Relaxed surfaces of N3Hf2Ta2In2 (P-3m1)

Miller indices refer to the conventional cell with roughly a = 3.1 Å, c = 15.4 Å. A slab's termination, or an adsorbate's site, needn't be the most stable one. Unless it was free, the lattice is the bulk crystal's, which may come from another functional.

A (0001) slab (2 Hf, 2 In, 3 N and 2 Ta atoms), relaxed in r2SCAN:
9
Lattice="3.1831 0 0 -1.5916 2.7567 0 0 0 27.3541" pbc="T T F"
In 1.592 0.919 7.416
Ta 0 0 9.89
N 0 1.838 11.094
Hf 1.592 0.919 12.308
N 0 0 13.677
Hf 0 1.838 15.046
N 1.592 0.919 16.26
Ta 0 0 17.464
In 0 1.838 19.938

A (0001) slab with O added as an adsorbate (6 Hf, 6 In, 9 N, 1 O and 6 Ta atoms), relaxed in r2SCAN with the first 21 atoms held:
28
Lattice="0 5.5134 0 -4.7747 2.7567 0 0 0 27.3541" pbc="T T F"
In -1.592 0.919 6.166
In -3.183 3.676 6.166
In 0 3.676 6.166
Ta 0 0 8.64
Ta -1.592 2.757 8.64
Ta -3.183 5.513 8.64
N -3.183 1.838 9.844
N 0 1.838 9.844
N -1.592 4.594 9.844
Hf -1.592 0.919 11.058
Hf -3.183 3.676 11.058
Hf 0 3.676 11.058
N 0 0 12.427
N -1.592 2.757 12.427
N -3.183 5.513 12.427
Hf -3.183 1.838 13.796
Hf 0 1.838 13.796
Hf -1.592 4.594 13.796
N -1.592 0.919 15.01
N -3.183 3.676 15.01
N 0 3.676 15.01
Ta -1.593 2.756 16.16
Ta -3.183 5.514 16.16
Ta -4.773 2.756 16.412
O -0.004 0.002 18.416
In -2.876 1.66 18.744
In -0.003 2.197 18.725
In -1.904 4.417 18.725

A (0001) slab with O added as an adsorbate (6 Hf, 6 In, 9 N, 1 O and 6 Ta atoms), relaxed in r2SCAN with the first 21 atoms held:
28
Lattice="0 5.5134 0 -4.7747 2.7567 0 0 0 27.3541" pbc="T T F"
In -1.592 0.919 6.166
In -3.183 3.676 6.166
In 0 3.676 6.166
Ta 0 0 8.64
Ta -1.592 2.757 8.64
Ta -3.183 5.513 8.64
N -3.183 1.838 9.844
N 0 1.838 9.844
N -1.592 4.594 9.844
Hf -1.592 0.919 11.058
Hf -3.183 3.676 11.058
Hf 0 3.676 11.058
N 0 0 12.427
N -1.592 2.757 12.427
N -3.183 5.513 12.427
Hf -3.183 1.838 13.796
Hf 0 1.838 13.796
Hf -1.592 4.594 13.796
N -1.592 0.919 15.01
N -3.183 3.676 15.01
N 0 3.676 15.01
Ta 0 0 16.148
Ta -1.592 2.757 16.232
Ta -3.183 5.513 16.232
In -3.179 1.836 18.62
In 0 1.842 18.62
In -1.595 4.592 18.62
O 0 0 19.73

A (0001) slab (6 Hf, 6 In, 9 N and 6 Ta atoms), relaxed in r2SCAN with the first 21 atoms held:
27
Lattice="0 5.5134 0 -4.7747 2.7567 0 0 0 27.3541" pbc="T T F"
In -1.592 0.919 6.166
In -3.183 3.676 6.166
In 0 3.676 6.166
Ta 0 0 8.64
Ta -1.592 2.757 8.64
Ta -3.183 5.513 8.64
N -3.183 1.838 9.844
N 0 1.838 9.844
N -1.592 4.594 9.844
Hf -1.592 0.919 11.058
Hf -3.183 3.676 11.058
Hf 0 3.676 11.058
N 0 0 12.427
N -1.592 2.757 12.427
N -3.183 5.513 12.427
Hf -3.183 1.838 13.796
Hf 0 1.838 13.796
Hf -1.592 4.594 13.796
N -1.592 0.919 15.01
N -3.183 3.676 15.01
N 0 3.676 15.01
Ta 0 0 16.214
Ta -1.592 2.757 16.213
Ta -3.183 5.513 16.213
In -3.183 1.838 18.687
In 0 1.838 18.687
In -1.592 4.594 18.687
